Relaxed structures from a DFT study of Al(N(CH3)3) adsorbed on Al-terminated γ-TiAl(110)

They can include metastable forms and reference structures, such as a clean host or a free molecule. Learned potentials proposed many of the starting structures, and made any amorphous part.

A slab (Al49C3H9NTi36), relaxed in rev-vdW-DF2 with the first 48 atoms held:
98
Lattice="12.1905 0 0 -4.0635 11.2331 0 0 0 27.5" pbc="T T F"
Al 0 1.404 6
Al 4.064 1.404 6
Al 8.127 1.404 6
Al 0 4.212 6
Al 4.064 4.212 6
Al 8.127 4.212 6
Al 0 7.021 6
Al 4.064 7.021 6
Al 8.127 7.021 6
Al 0 9.829 6
Al 4.064 9.829 6
Al 8.127 9.829 6
Ti 2.032 0 7.404
Ti 6.095 0 7.404
Ti 10.159 0 7.404
Ti 2.032 2.808 7.404
Ti 6.095 2.808 7.404
Ti 10.159 2.808 7.404
Ti -2.032 5.617 7.404
Ti 2.032 5.617 7.404
Ti 6.095 5.617 7.404
Ti -2.032 8.425 7.404
Ti 2.032 8.425 7.404
Ti 6.095 8.425 7.404
Al 0 1.404 8.808
Al 4.064 1.404 8.808
Al 8.127 1.404 8.808
Al 0 4.212 8.808
Al 4.064 4.212 8.808
Al 8.127 4.212 8.808
Al 0 7.021 8.808
Al 4.064 7.021 8.808
Al 8.127 7.021 8.808
Al 0 9.829 8.808
Al 4.064 9.829 8.808
Al 8.127 9.829 8.808
Ti 2.032 0 10.212
Ti 6.095 0 10.212
Ti 10.159 0 10.212
Ti 2.032 2.808 10.212
Ti 6.095 2.808 10.212
Ti 10.159 2.808 10.212
Ti -2.032 5.617 10.212
Ti 2.032 5.617 10.212
Ti 6.095 5.617 10.212
Ti -2.032 8.425 10.212
Ti 2.032 8.425 10.212
Ti 6.095 8.425 10.212
Al 0.001 1.425 11.634
Al 4.07 1.401 11.64
Al 8.12 1.388 11.639
Al -0.011 4.215 11.627
Al 4.08 4.211 11.622
Al 8.123 4.191 11.615
Al -0.014 7.03 11.646
Al 4.077 7.032 11.647
Al 8.127 7.027 11.602
Al 0.004 9.819 11.647
Al 4.056 9.816 11.648
Al 8.129 9.861 11.612
Ti 2.037 5.605 12.926
Ti 2.022 0.034 13.046
Ti 10.176 0.019 13.046
Ti 2.049 2.837 13.049
Ti 6.17 5.609 13.014
Ti 10.078 5.608 13.016
Ti -2.108 8.459 13.009
Ti 6.175 8.459 13.015
Ti 6.105 2.797 13.051
Ti 10.134 2.814 13.054
Ti 2.023 11.197 13.072
Ti 2.025 8.376 13.168
Al -0.057 4.267 14.337
Al 4.13 4.263 14.335
Al 4.067 1.42 14.377
Al 8.123 1.388 14.367
Al 0.001 1.453 14.368
Al 8.118 4.196 14.361
Al 8.128 7.035 14.353
Al -0.239 7.055 14.372
Al 4.297 7.052 14.379
Al -0.057 9.837 14.367
Al 4.112 9.831 14.36
Al 8.133 9.871 14.363
Al 2.024 6.264 15.378
N 2.018 6.202 17.437
H 2.827 4.243 17.532
H 4.037 5.559 17.549
H 0.455 4.772 17.57
H -0.083 6.474 17.573
H 3.316 7.876 17.569
H 1.577 8.275 17.553
C 3.051 5.247 17.919
C 0.683 5.781 17.942
C 2.328 7.571 17.937
H 3.054 5.227 19.022
H 0.689 5.778 19.045
H 2.318 7.573 19.04

A slab (Al49C3H9NTi36), relaxed in rev-vdW-DF2 with the first 48 atoms held:
98
Lattice="12.1905 0 0 -4.0635 11.2331 0 0 0 27.5" pbc="T T F"
Al 0 1.404 6
Al 4.064 1.404 6
Al 8.127 1.404 6
Al 0 4.212 6
Al 4.064 4.212 6
Al 8.127 4.212 6
Al 0 7.021 6
Al 4.064 7.021 6
Al 8.127 7.021 6
Al 0 9.829 6
Al 4.064 9.829 6
Al 8.127 9.829 6
Ti 2.032 0 7.404
Ti 6.095 0 7.404
Ti 10.159 0 7.404
Ti 2.032 2.808 7.404
Ti 6.095 2.808 7.404
Ti 10.159 2.808 7.404
Ti -2.032 5.617 7.404
Ti 2.032 5.617 7.404
Ti 6.095 5.617 7.404
Ti -2.032 8.425 7.404
Ti 2.032 8.425 7.404
Ti 6.095 8.425 7.404
Al 0 1.404 8.808
Al 4.064 1.404 8.808
Al 8.127 1.404 8.808
Al 0 4.212 8.808
Al 4.064 4.212 8.808
Al 8.127 4.212 8.808
Al 0 7.021 8.808
Al 4.064 7.021 8.808
Al 8.127 7.021 8.808
Al 0 9.829 8.808
Al 4.064 9.829 8.808
Al 8.127 9.829 8.808
Ti 2.032 0 10.212
Ti 6.095 0 10.212
Ti 10.159 0 10.212
Ti 2.032 2.808 10.212
Ti 6.095 2.808 10.212
Ti 10.159 2.808 10.212
Ti -2.032 5.617 10.212
Ti 2.032 5.617 10.212
Ti 6.095 5.617 10.212
Ti -2.032 8.425 10.212
Ti 2.032 8.425 10.212
Ti 6.095 8.425 10.212
Al 0.001 1.425 11.634
Al 4.07 1.4 11.64
Al 8.119 1.388 11.639
Al -0.011 4.214 11.627
Al 4.081 4.211 11.622
Al 8.123 4.191 11.615
Al -0.014 7.029 11.647
Al 4.077 7.032 11.647
Al 8.127 7.027 11.602
Al 0.004 9.819 11.647
Al 4.055 9.816 11.648
Al 8.13 9.861 11.612
Ti 2.038 5.604 12.923
Ti 2.023 0.033 13.046
Ti 10.176 0.019 13.046
Ti 6.17 5.609 13.014
Ti 10.077 5.607 13.016
Ti -2.106 8.457 13.009
Ti 6.175 8.459 13.015
Ti 2.05 2.837 13.05
Ti 6.105 2.796 13.051
Ti 10.132 2.813 13.053
Ti 2.023 11.196 13.072
Ti 2.024 8.374 13.167
Al -0.059 4.265 14.335
Al 4.132 4.263 14.336
Al 4.068 1.419 14.377
Al 8.123 1.387 14.367
Al 0.001 1.452 14.368
Al 8.118 4.196 14.361
Al 8.128 7.034 14.353
Al -0.237 7.052 14.376
Al 4.296 7.053 14.378
Al -0.057 9.836 14.367
Al 4.112 9.83 14.361
Al 8.133 9.871 14.363
Al 2.026 6.246 15.377
N 2.027 6.182 17.435
H 3.043 4.322 17.542
H 4.104 5.76 17.547
H 0.628 4.59 17.56
H -0.091 6.224 17.569
H 3.13 7.99 17.563
H 1.358 8.193 17.552
C 3.158 5.347 17.922
C 0.746 5.616 17.937
C 2.183 7.576 17.934
H 3.165 5.336 19.025
H 0.75 5.609 19.04
H 2.177 7.578 19.038

A slab (Al49C3H9NTi36), relaxed in rev-vdW-DF2 with the first 48 atoms held:
98
Lattice="12.1905 0 0 -4.0635 11.2331 0 0 0 27.5" pbc="T T F"
Al 0 1.404 6
Al 4.064 1.404 6
Al 8.127 1.404 6
Al 0 4.212 6
Al 4.064 4.212 6
Al 8.127 4.212 6
Al 0 7.021 6
Al 4.064 7.021 6
Al 8.127 7.021 6
Al 0 9.829 6
Al 4.064 9.829 6
Al 8.127 9.829 6
Ti 2.032 0 7.404
Ti 6.095 0 7.404
Ti 10.159 0 7.404
Ti 2.032 2.808 7.404
Ti 6.095 2.808 7.404
Ti 10.159 2.808 7.404
Ti -2.032 5.617 7.404
Ti 2.032 5.617 7.404
Ti 6.095 5.617 7.404
Ti -2.032 8.425 7.404
Ti 2.032 8.425 7.404
Ti 6.095 8.425 7.404
Al 0 1.404 8.808
Al 4.064 1.404 8.808
Al 8.127 1.404 8.808
Al 0 4.212 8.808
Al 4.064 4.212 8.808
Al 8.127 4.212 8.808
Al 0 7.021 8.808
Al 4.064 7.021 8.808
Al 8.127 7.021 8.808
Al 0 9.829 8.808
Al 4.064 9.829 8.808
Al 8.127 9.829 8.808
Ti 2.032 0 10.212
Ti 6.095 0 10.212
Ti 10.159 0 10.212
Ti 2.032 2.808 10.212
Ti 6.095 2.808 10.212
Ti 10.159 2.808 10.212
Ti -2.032 5.617 10.212
Ti 2.032 5.617 10.212
Ti 6.095 5.617 10.212
Ti -2.032 8.425 10.212
Ti 2.032 8.425 10.212
Ti 6.095 8.425 10.212
Al 0.004 1.394 11.647
Al 4.056 1.391 11.648
Al 8.129 1.436 11.612
Al 0.007 4.209 11.64
Al 4.056 4.196 11.639
Al 8.128 4.233 11.634
Al 0.017 7.019 11.623
Al 4.059 6.999 11.615
Al 8.116 7.023 11.627
Al 0.014 9.84 11.647
Al 4.063 9.835 11.602
Al 8.113 9.838 11.646
Ti -2.026 8.413 12.926
Ti 6.175 0.034 13.014
Ti 10.083 0.033 13.009
Ti 6.113 2.827 13.046
Ti 10.15 2.841 13.046
Ti -2.014 5.645 13.049
Ti 2.107 8.417 13.014
Ti 6.014 8.415 13.016
Ti 2.023 2.771 13.072
Ti 2.041 5.604 13.051
Ti 6.07 5.621 13.054
Ti -2.039 11.183 13.167
Al 0.067 7.071 14.336
Al 8.069 7.074 14.336
Al -0.057 1.411 14.367
Al 4.112 1.405 14.36
Al 8.133 1.446 14.363
Al 0.004 4.228 14.377
Al 4.059 4.196 14.367
Al 8.129 4.261 14.368
Al 4.054 7.004 14.361
Al 4.064 9.842 14.353
Al 0.234 9.861 14.378
Al 7.889 9.861 14.375
Al -2.037 9.068 15.378
N -2.037 9.01 17.437
H -1.062 7.129 17.546
H 0.03 8.544 17.548
H -2.66 11.036 17.548
H 8.719 7.451 17.568
H 8.037 9.101 17.574
H -0.893 10.793 17.562
C -0.924 8.152 17.924
C 8.86 8.474 17.941
C -1.85 10.402 17.933
H -0.917 8.142 19.027
H 8.866 8.47 19.045
H -1.858 10.407 19.036

A slab (Al49C3H9NTi36), relaxed in rev-vdW-DF2 with the first 48 atoms held:
98
Lattice="12.1905 0 0 -4.0635 11.2331 0 0 0 27.5" pbc="T T F"
Al 0 1.404 6
Al 4.064 1.404 6
Al 8.127 1.404 6
Al 0 4.212 6
Al 4.064 4.212 6
Al 8.127 4.212 6
Al 0 7.021 6
Al 4.064 7.021 6
Al 8.127 7.021 6
Al 0 9.829 6
Al 4.064 9.829 6
Al 8.127 9.829 6
Ti 2.032 0 7.404
Ti 6.095 0 7.404
Ti 10.159 0 7.404
Ti 2.032 2.808 7.404
Ti 6.095 2.808 7.404
Ti 10.159 2.808 7.404
Ti -2.032 5.617 7.404
Ti 2.032 5.617 7.404
Ti 6.095 5.617 7.404
Ti -2.032 8.425 7.404
Ti 2.032 8.425 7.404
Ti 6.095 8.425 7.404
Al 0 1.404 8.808
Al 4.064 1.404 8.808
Al 8.127 1.404 8.808
Al 0 4.212 8.808
Al 4.064 4.212 8.808
Al 8.127 4.212 8.808
Al 0 7.021 8.808
Al 4.064 7.021 8.808
Al 8.127 7.021 8.808
Al 0 9.829 8.808
Al 4.064 9.829 8.808
Al 8.127 9.829 8.808
Ti 2.032 0 10.212
Ti 6.095 0 10.212
Ti 10.159 0 10.212
Ti 2.032 2.808 10.212
Ti 6.095 2.808 10.212
Ti 10.159 2.808 10.212
Ti -2.032 5.617 10.212
Ti 2.032 5.617 10.212
Ti 6.095 5.617 10.212
Ti -2.032 8.425 10.212
Ti 2.032 8.425 10.212
Ti 6.095 8.425 10.212
Al 0 1.41 11.602
Al 4.05 1.412 11.647
Al 8.141 1.416 11.646
Al 0.003 4.244 11.612
Al 4.067 4.202 11.647
Al 8.119 4.199 11.648
Al 0.001 7.041 11.634
Al 4.07 7.017 11.64
Al 8.119 7.004 11.639
Al -0.011 9.831 11.626
Al 4.081 9.827 11.623
Al 8.122 9.808 11.615
Ti 2.039 11.221 12.923
Ti 1.957 2.84 13.01
Ti 10.239 2.842 13.014
Ti -2.014 5.635 13.046
Ti 2.023 5.65 13.046
Ti -2.114 11.224 13.016
Ti 6.17 11.226 13.013
Ti 6.086 5.579 13.072
Ti -2.058 8.429 13.053
Ti 6.105 8.412 13.051
Ti 2.049 8.453 13.05
Ti 6.088 2.757 13.167
Al -0.06 9.882 14.333
Al 4.132 9.879 14.337
Al 0 1.418 14.353
Al 3.826 1.434 14.378
Al 8.36 1.438 14.377
Al 4.006 4.219 14.366
Al 8.175 4.214 14.361
Al 0.006 4.254 14.363
Al 4.068 7.035 14.377
Al 8.123 7.004 14.367
Al 0.001 7.069 14.367
Al 8.117 9.812 14.361
Al 6.092 0.629 15.377
N 6.092 0.57 17.435
H 3.98 0.396 17.557
H 8.2 0.36 17.558
H 5.217 2.499 17.551
H 7 2.483 17.553
H 0.799 10.077 17.557
H 3.228 10.056 17.557
C 6.104 1.974 17.931
C 0.809 11.11 17.931
C 3.236 11.089 17.931
H 6.103 1.978 19.034
H 0.807 11.106 19.034
H 3.238 11.085 19.034

A slab (Al49C3H9NTi36), relaxed in rev-vdW-DF2 with the first 48 atoms held:
98
Lattice="12.1905 0 0 -4.0635 11.2331 0 0 0 27.5" pbc="T T F"
Al 0 1.404 6
Al 4.064 1.404 6
Al 8.127 1.404 6
Al 0 4.212 6
Al 4.064 4.212 6
Al 8.127 4.212 6
Al 0 7.021 6
Al 4.064 7.021 6
Al 8.127 7.021 6
Al 0 9.829 6
Al 4.064 9.829 6
Al 8.127 9.829 6
Ti 2.032 0 7.404
Ti 6.095 0 7.404
Ti 10.159 0 7.404
Ti 2.032 2.808 7.404
Ti 6.095 2.808 7.404
Ti 10.159 2.808 7.404
Ti -2.032 5.617 7.404
Ti 2.032 5.617 7.404
Ti 6.095 5.617 7.404
Ti -2.032 8.425 7.404
Ti 2.032 8.425 7.404
Ti 6.095 8.425 7.404
Al 0 1.404 8.808
Al 4.064 1.404 8.808
Al 8.127 1.404 8.808
Al 0 4.212 8.808
Al 4.064 4.212 8.808
Al 8.127 4.212 8.808
Al 0 7.021 8.808
Al 4.064 7.021 8.808
Al 8.127 7.021 8.808
Al 0 9.829 8.808
Al 4.064 9.829 8.808
Al 8.127 9.829 8.808
Ti 2.032 0 10.212
Ti 6.095 0 10.212
Ti 10.159 0 10.212
Ti 2.032 2.808 10.212
Ti 6.095 2.808 10.212
Ti 10.159 2.808 10.212
Ti -2.032 5.617 10.212
Ti 2.032 5.617 10.212
Ti 6.095 5.617 10.212
Ti -2.032 8.425 10.212
Ti 2.032 8.425 10.212
Ti 6.095 8.425 10.212
Al -0.004 1.415 11.646
Al 4.06 1.372 11.612
Al 8.135 1.416 11.648
Al 0.014 4.204 11.648
Al 4.064 4.206 11.602
Al 8.113 4.2 11.645
Al 0.011 7.018 11.627
Al 4.068 7.042 11.615
Al 8.11 7.022 11.623
Al -0.001 9.808 11.634
Al 4.071 9.845 11.639
Al 8.121 9.833 11.64
Ti 10.15 5.628 12.927
Ti 2.107 2.776 13.01
Ti 6.014 2.772 13.013
Ti 2.114 5.626 13.017
Ti 6.021 5.624 13.012
Ti -2.049 8.396 13.049
Ti -2.023 11.2 13.045
Ti 2.013 11.213 13.046
Ti 10.168 0.036 13.072
Ti 2.057 8.419 13.054
Ti 6.087 8.436 13.052
Ti 10.166 2.857 13.166
Al 0.058 6.967 14.334
Al 8.061 6.969 14.339
Al 0.057 1.397 14.365
Al 4.057 1.362 14.363
Al 8.078 1.401 14.361
Al 0.238 4.182 14.38
Al 4.064 4.198 14.353
Al 7.891 4.175 14.371
Al 4.074 7.037 14.361
Al -0.002 9.78 14.367
Al 4.068 9.845 14.367
Al 8.124 9.814 14.377
Al 10.156 4.963 15.377
N 10.132 5.005 17.436
H 9.445 2.999 17.526
H 8.012 4.977 17.547
H -0.972 3.186 17.557
H 0.02 5.41 17.573
H 8.743 6.606 17.563
H -1.03 6.856 17.573
C 10.272 3.605 17.923
C 8.849 5.576 17.93
C -0.927 5.827 17.943
H 10.254 3.592 19.026
H 8.841 5.571 19.033
H -0.931 5.826 19.046
